Relaxed surfaces of ZnCdS2 (R32)

Miller indices refer to the conventional cell with roughly a = 9.8 Å, c = 11.9 Å. A slab's termination, or an adsorbate's site, needn't be the most stable one. Unless it was free, the lattice is the bulk crystal's, which may come from another functional.

A (0001) slab (9 Cd, 18 S and 9 Zn atoms), relaxed in r2SCAN+rVV10 with the first 12 atoms held:
36
Lattice="9.8214 0 0 4.9107 8.5055 0 0 0 24.2078" pbc="T T F"
S 8.508 3.395 11.121
Cd 11.058 3.528 11.121
Cd 7.348 5.67 11.121
S 12.449 5.67 11.121
Cd 11.058 7.813 11.121
S 8.508 7.946 11.121
Zn 2.394 0 13.087
S 7.56 0 13.087
S 1.131 1.958 13.087
Zn 8.624 2.074 13.087
Zn 3.713 6.432 13.087
S 6.041 6.547 13.087
S 8.547 2.32 7.157
S 13.36 6.242 7.157
S 7.557 8.449 7.157
Cd 10.867 1.827 7.539
Cd 5.97 6.686 7.539
Cd 12.627 8.498 7.539
Zn 3.676 0.706 9.126
S 6.026 0.895 9.149
S 2.673 2.84 9.149
Zn 7.372 2.831 9.126
S 6.033 4.771 9.149
Zn 3.684 4.969 9.126
S 3.714 0.54 14.974
S 7.497 2.946 14.974
S 3.522 5.019 14.974
Cd 6.327 0.657 15.194
Cd 2.316 2.698 15.194
Cd 6.089 5.151 15.194
Zn 8.807 4.013 16.536
Zn 11.764 5.621 16.536
Zn 8.893 7.377 16.536
S 10.89 3.615 17.174
S 7.506 5.773 17.174
S 11.067 7.624 17.174

A (10-14) slab (12 Cd, 24 S and 12 Zn atoms), relaxed in r2SCAN+rVV10:
48
Lattice="9.8214 0 0 0 12.0027 0 0 0 24.2277" pbc="T T F"
S 6.162 10.299 7.13
S 3.539 4.022 7.176
S 2.577 0.125 7.675
Cd 5.913 4.383 7.735
Zn 4.005 10.449 7.837
S 7.61 6.063 7.858
Cd 2.745 5.996 8.28
Zn 6.96 11.879 8.431
Zn 3.611 2.051 8.53
Cd 6.331 8.17 8.488
S 5.977 1.955 8.582
S 3.72 8.316 8.801
Cd 1.295 0.031 9.816
Zn 8.532 6.154 9.989
S 8.507 0.004 10.09
S 1.094 6.332 10.09
S 2.559 2.132 10.667
Cd 7.312 2.167 10.728
S 7.573 8.168 10.718
Zn 2.387 8.156 10.757
S 1.131 10.025 11.332
Cd 1.214 4.173 11.445
S 8.486 4.304 11.438
Zn 8.626 10.097 11.503
Zn 3.715 2.217 12.724
S 3.575 8.01 12.789
Cd 6.124 8.141 12.783
S 6.042 2.289 12.896
S 2.662 4.146 13.509
Zn 7.298 4.158 13.471
Cd 2.401 10.147 13.5
S 7.469 10.182 13.561
S 3.596 0.307 14.138
S 6.005 5.982 14.138
Zn 3.621 6.16 14.239
Cd 6.205 0.28 14.412
S 8.63 3.998 15.427
S 1.066 10.359 15.645
Cd 1.421 4.144 15.74
Zn 8.521 10.263 15.698
Zn 2.049 0.435 15.796
Cd 7.656 6.318 15.948
Zn 8.916 1.865 16.391
S 2.699 6.251 16.37
Cd 1.003 7.931 16.493
S 7.487 0.186 16.553
S 1.251 2.015 17.098
S 8.45 8.292 17.052

A (02-21) slab (9 Cd, 18 S and 9 Zn atoms), relaxed in r2SCAN+rVV10 with the first 12 atoms held:
36
Lattice="9.6937 0 0 -4.7184 8.4679 0 0 0 24.6798" pbc="T T F"
S 1.267 6.475 11.191
S 1.017 2.025 11.331
Cd 3.529 2.187 11.346
Cd -0.064 4.299 11.316
Zn 3.634 6.479 11.331
S 4.783 4.409 11.471
S 3.701 7.905 13.173
Zn -0.128 1.464 13.282
S -1.395 3.468 13.331
Cd 1.189 7.866 13.331
Zn 5.931 3.599 13.381
S 4.718 1.612 13.489
S 6.063 3.515 7.204
S 1.157 7.527 7.191
S 0.031 1.637 7.407
Cd 5.057 1.378 7.658
Cd 3.394 8.235 7.7
Zn -1.44 3.244 7.803
S -1.193 5.061 9.185
Zn 0.107 7.034 9.208
Zn 1.069 0.801 9.346
Cd 5.953 4.981 9.276
S 3.448 0.536 9.385
S 4.846 7.247 9.492
S 1.191 0.865 15.163
S 5.807 4.929 15.281
Zn 3.593 0.904 15.408
S -0.152 7.172 15.39
Cd 4.698 7.231 15.399
Cd -1.361 4.865 15.468
Zn 4.217 4.284 16.796
Zn 1.192 6.082 16.909
Cd 1.317 2.602 16.977
S 3.743 2.19 17.343
S 3.348 6.321 17.354
S -0.158 4.383 17.624

A (01-12) slab (9 Cd, 18 S and 9 Zn atoms), relaxed in r2SCAN+rVV10:
36
Lattice="6.8998 0 0 0 9.8214 0 0 0 26.665" pbc="T T F"
S 5.109 6.186 7.108
S 1.316 8.683 7.111
Cd 4.839 3.926 7.774
Zn 1.478 0.876 7.937
Cd 3.199 7.433 8.247
Zn 6.676 7.435 8.395
S 6.637 2.281 8.514
S 3.19 2.248 8.695
S 5.03 8.684 9.537
Cd 1.374 3.769 9.742
Zn 5.014 1.16 9.763
S 1.388 6.293 9.753
Cd 4.922 8.522 12.046
S 5.058 1.266 12.097
Zn 1.428 6.144 12.127
S 1.336 3.812 12.25
Cd 3.179 2.47 13.332
Zn 6.629 2.523 13.332
S 3.179 7.185 13.332
S 6.629 7.191 13.332
S 5.022 3.812 14.415
Zn 4.93 6.144 14.538
S 1.301 1.266 14.568
Cd 1.436 8.522 14.619
Zn 1.345 1.16 16.902
Cd 4.984 3.769 16.923
S 4.97 6.293 16.912
S 1.328 8.684 17.128
S 3.168 2.248 17.97
S 6.621 2.281 18.151
Zn 6.582 7.435 18.27
Cd 3.16 7.433 18.418
Zn 4.88 0.876 18.728
Cd 1.519 3.926 18.891
S 1.249 6.186 19.557
S 5.043 8.683 19.554

A (10-10) slab (12 Cd, 24 S and 12 Zn atoms), relaxed in r2SCAN+rVV10:
48
Lattice="9.8214 0 0 0 11.7934 0 0 0 24.6391" pbc="T T F"
S 1.164 11.768 7.025
S 8.359 5.869 7.487
S 2.792 4.01 7.861
Cd 0.936 5.516 7.9
Zn 8.891 11.592 7.895
S 7.524 9.857 7.966
Cd 1.471 1.977 8.542
Cd 2.09 10.108 8.466
Zn 7.642 4.077 8.55
S 8.683 1.985 8.808
Zn 8.543 7.879 8.795
S 1.078 7.85 8.928
Zn 3.619 3.988 10.016
S 6.005 3.865 10.105
Cd 6.199 9.892 10.101
S 3.605 9.83 10.399
S 2.642 1.967 10.849
S 7.486 7.84 10.894
Zn 2.357 7.871 10.874
Cd 7.35 1.938 11
S 3.577 5.912 11.374
Zn 3.705 0.024 11.715
Cd 6.114 5.871 11.67
S 6.031 11.752 11.794
S 1.12 7.904 12.845
Zn 8.615 7.838 12.924
Cd 1.204 1.991 12.969
S 8.487 1.951 13.266
Cd 2.439 5.924 13.639
S 2.575 0.022 13.745
S 7.553 5.895 13.79
Zn 7.268 11.785 13.765
S 8.516 9.825 14.24
S 1.094 3.997 14.534
Cd 1.289 9.764 14.538
Zn 8.53 3.874 14.623
S 5.989 0.012 15.712
S 3.772 5.877 15.831
Zn 3.632 11.777 15.844
Zn 2.731 3.785 16.089
Cd 6.381 5.885 16.097
Cd 7.001 9.547 16.173
Cd 5.847 2.346 16.739
Zn 3.981 8.064 16.744
S 2.613 9.799 16.673
S 7.703 3.852 16.778
S 3.448 1.993 17.152
S 6.074 7.887 17.614

A (01-11) slab (15 Cd, 30 S and 15 Zn atoms), relaxed in r2SCAN+rVV10 with the first 23 atoms held:
60
Lattice="9.8214 0 0 -4.9107 14.5406 0 0 0 25.9558" pbc="T T F"
Zn 3.713 5.803 10.803
S 6.041 5.735 10.896
S -1.314 13.017 10.881
Cd -2.474 7.843 11.335
S 2.628 7.843 11.335
S 8.508 2.668 11.789
S 6.041 9.95 11.774
Cd 1.237 2.59 11.897
Zn 3.713 9.882 11.867
S 2.649 4.59 12.485
Zn 7.305 4.59 12.485
Cd 1.237 6.589 13.073
Zn -1.197 13.838 13.103
S -1.314 6.511 13.181
S 1.131 13.771 13.196
S 2.628 1.337 13.635
Cd 7.348 1.337 13.635
S 6.041 3.444 14.073
S 3.597 10.704 14.089
Zn 3.713 3.377 14.167
Cd 6.148 10.626 14.197
S -2.261 12.625 14.784
Zn 2.394 12.625 14.784
S 3.768 1.093 7.267
Cd 6.11 1.243 7.74
S 7.68 3.17 7.778
Zn 2.884 2.871 8.397
S -3.721 12.05 8.363
S 3.487 4.996 8.576
Cd 5.918 4.539 8.687
Cd -2.488 14.174 8.888
Zn 4.091 12.519 9.088
S 2.769 14.405 9.205
S -1.33 9.12 9.431
S 1.175 1.799 9.489
Zn 8.659 2.03 9.542
Cd 0.965 9.152 10.016
Zn -2.498 11.056 10.114
S 2.643 11.077 10.166
Cd 1.212 13.078 10.774
S 8.649 0.015 15.382
Zn -1.137 7.297 15.385
Cd 1.412 0.177 15.528
S 1.167 7.368 15.485
S -2.192 9.36 15.86
Zn -0.82 11.258 15.905
Cd 2.433 9.516 16.103
S 3.578 4.282 16.358
Cd 6.124 3.998 16.537
S 1.216 11.679 16.588
S 7.517 6.106 17.011
Zn 2.409 6.261 17.145
Cd 5.912 8.026 17.196
Zn 8.885 1.25 17.315
S 1.215 0.805 17.946
Cd 1.988 3.084 17.903
S 3.639 8.134 17.871
S 7.592 2.807 18.223
Zn -0.918 4.667 18.183
S 1.121 5.207 18.829

A (11-20) slab (9 Cd, 18 S and 9 Zn atoms), relaxed in r2SCAN+rVV10 with the first 12 atoms held:
36
Lattice="6.8998 0 0 -0.1805 9.692 0 0 0 26.7842" pbc="T T F"
S 1.519 3.73 12.101
S 5.2 5.962 12.101
Cd 1.689 1.221 12.207
Cd 5.03 8.471 12.207
Zn -0.09 4.846 13.364
Cd 3.36 4.846 13.407
S 0 0 13.619
S 3.45 0 13.598
S 5.23 3.55 14.567
S 1.49 6.142 14.567
Zn 5.196 1.181 14.683
Zn 1.524 8.511 14.683
S 5.337 1.1 6.971
S 1.382 8.592 6.971
Cd 5.053 3.274 7.85
Cd 1.666 6.418 7.85
Zn 0 0 8.34
Cd 3.45 0 8.251
S -0.09 4.846 8.722
S 3.36 4.846 8.823
S 1.609 1.264 9.621
S 5.111 8.429 9.621
Zn 1.571 3.595 9.79
Zn 5.148 6.097 9.79
S 5.258 1.059 17.029
S 1.462 8.633 17.029
Cd 5.208 3.542 17.103
Cd 1.511 6.15 17.103
Zn 0 0 18.34
S 3.36 4.846 18.32
Cd 3.45 0 18.516
S -0.09 4.846 18.567
Zn 1.681 3.401 19.042
Zn 5.038 6.291 19.042
S 1.543 1.301 19.618
S 5.176 8.391 19.618

A (12-32) slab (12 Cd, 24 S and 12 Zn atoms), relaxed in r2SCAN+rVV10 with the first 24 atoms held:
48
Lattice="9.6937 0 0 -0.1285 12.0021 0 0 0 24.4632" pbc="T T F"
S 3.573 9.822 10.013
Cd 3.529 3.993 10.074
Cd 1.06 9.98 10.052
S 1.017 3.977 10.236
S 9.629 0.114 10.675
S 4.718 6.133 10.662
Zn 9.565 5.925 10.809
Cd 4.654 11.96 10.785
S 1.138 7.83 11.43
Zn 3.505 7.971 11.427
Zn 1.084 2.019 11.497
S 3.452 1.968 11.628
S 8.42 5.803 12.835
Cd 5.907 5.961 12.875
Cd 8.248 11.977 12.896
S 5.735 11.961 13.058
S 9.565 2.115 13.485
S 4.654 8.098 13.498
Zn 4.718 1.906 13.632
Cd 9.501 7.942 13.607
Zn 8.352 3.952 14.25
S 5.985 3.812 14.253
Zn 5.803 10.002 14.32
S 8.17 9.952 14.451
S 8.624 1.792 7.04
S 5.722 7.918 7.215
Cd 6.259 2.169 7.681
S -0.001 10.098 7.738
S 4.765 4.033 7.841
Cd 8.1 8.324 7.752
Cd 9.195 3.75 8.282
Zn 5.139 9.691 8.376
Zn 8.505 11.939 8.501
Zn 5.834 5.99 8.592
S 6.106 11.772 8.668
S 8.227 6 8.858
S 3.502 1.773 15.619
Cd 0.931 1.971 15.815
S 0.984 7.942 15.858
Cd 3.561 8.024 15.862
Cd 4.394 4.069 16.141
Zn 0.073 10.046 16.074
S 9.376 4.118 16.379
S 4.791 10.134 16.443
Zn 3.148 11.601 16.436
Zn 1.216 5.691 16.537
S 0.984 11.748 17.112
S 3.352 5.883 17.278

A (13-41) slab (15 Cd, 30 S and 15 Zn atoms), relaxed in r2SCAN+rVV10 with the first 20 atoms held:
60
Lattice="9.6937 0 0 -4.5899 14.645 0 0 0 26.0347" pbc="T T F"
Zn 4.975 8.949 11.226
S 0.128 9.034 11.467
S 5.992 3.522 11.816
S 3.709 10.863 11.822
Cd 8.505 3.674 11.875
Zn 1.341 10.975 11.905
Cd 4.911 5.713 12.423
S 0.064 5.777 12.603
S 3.701 0.529 12.882
S 6.242 7.841 12.897
Cd 1.189 0.449 13.023
Zn -1.084 7.807 13.033
Zn 4.847 2.45 13.54
S 0 2.535 13.78
S 3.58 4.364 14.135
S 1.274 11.668 14.13
Zn 1.213 4.476 14.218
Cd 3.786 11.82 14.188
Cd 0.193 13.859 14.736
S 5.04 13.923 14.916
S 1.161 1.73 7.072
Cd 3.382 2.373 7.686
S 5.001 4.225 7.948
S 3.973 13.408 8.027
Cd 0.328 3.818 8.15
S 1.321 6.013 8.257
Zn 0.026 0.629 8.822
Zn 3.521 5.654 8.78
Cd 1.795 13.633 8.929
S 4.824 0.91 9.181
S 6.057 9.836 9.343
S 8.398 2.542 9.567
Zn 6.032 2.891 9.585
Cd 5.006 12.068 9.903
Cd -1.45 10.369 10.084
S 0.169 12.304 10.35
Cd 1.199 6.886 10.627
S 3.737 7.025 10.61
S -3.356 14.221 10.593
Zn -1.019 14.326 10.721
S 6.187 1.355 15.168
S -0.995 8.715 15.193
Cd 6.209 8.609 15.323
Zn 8.573 1.393 15.461
Zn 0.121 10.664 15.927
Zn -3.218 12.524 16.029
S 5.004 10.685 16.121
S 1.058 5.285 16.394
Cd 3.56 5.048 16.578
S -1.098 12.587 16.563
S 4.76 7.323 17.001
Zn 3.464 9.244 17.113
Cd 0.067 7.53 17.185
Cd 6.261 2.526 17.393
S 8.701 2.105 17.663
Zn -0.55 4.277 17.674
S 1.382 9.64 17.664
Zn 6.129 5.9 18.256
S 4.798 4.073 18.521
S -1.42 6.095 18.724

A (0001) slab (18 Cd, 36 S and 18 Zn atoms), relaxed in r2SCAN+rVV10:
72
Lattice="9.8214 0 0 0 17.0111 0 0 0 26.1734" pbc="T T F"
S 7.202 0.143 7.234
S 1.438 2.277 7.238
S 1.276 14.716 7.218
Cd 2.14 0.009 7.642
Cd 8.862 1.841 7.615
Cd 8.797 15.275 7.552
S 2.344 5.77 8.941
S 3.751 12.055 8.853
S 8.538 7.665 8.953
Zn 2.555 14.059 9.112
Zn 1.339 3.671 9.15
S 7.146 14.216 9.18
S 3.848 16.058 9.197
Zn 6.181 16.365 9.193
S 8.789 3.766 9.269
Zn 0.889 7.298 9.586
Zn 5.764 12.431 9.636
Zn 7.736 5.76 9.693
Cd 2.561 11.22 10.902
Cd 3.557 5.169 11.04
Cd 8.413 9.155 10.982
Cd 3.692 0.679 11.137
S 2.381 2.881 11.143
S 1.176 9.017 11.133
S 1.381 13.519 11.118
Cd 8.667 13.472 11.07
S 6.248 0.601 11.177
Cd 7.422 2.85 11.2
S 6.176 5.093 11.199
S 7.13 11.393 11.165
S 3.704 10.446 13.036
S 8.763 15.05 13.04
S 2.254 0 13.087
Zn 7.506 0 13.087
S 8.763 1.961 13.133
Zn 1.276 2.141 13.096
Zn 6.027 6.471 13.1
S 3.704 6.565 13.138
Zn 2.399 8.506 13.087
S 7.149 8.506 13.087
Zn 6.027 10.541 13.073
Zn 1.276 14.87 13.078
S 7.13 5.618 15.008
S 1.176 7.994 15.041
S 6.176 11.918 14.975
S 2.381 14.13 15.031
Cd 7.422 14.161 14.973
Cd 3.692 16.332 15.037
S 6.248 16.41 14.996
S 1.381 3.493 15.055
Cd 8.667 3.539 15.104
Cd 3.557 11.842 15.133
Cd 8.413 7.857 15.192
Cd 2.561 5.792 15.271
Zn 5.764 4.58 16.538
Zn 7.736 11.251 16.481
Zn 0.889 9.713 16.587
S 8.789 13.245 16.904
Zn 6.181 0.646 16.981
S 3.848 0.953 16.976
S 7.146 2.795 16.994
Zn 1.339 13.34 17.023
Zn 2.555 2.952 17.061
S 8.538 9.346 17.22
S 2.344 11.241 17.233
S 3.751 4.956 17.32
Cd 2.14 17.002 18.531
Cd 8.797 1.736 18.621
Cd 8.862 15.171 18.558
S 1.438 14.734 18.936
S 7.202 16.868 18.94
S 1.276 2.295 18.956
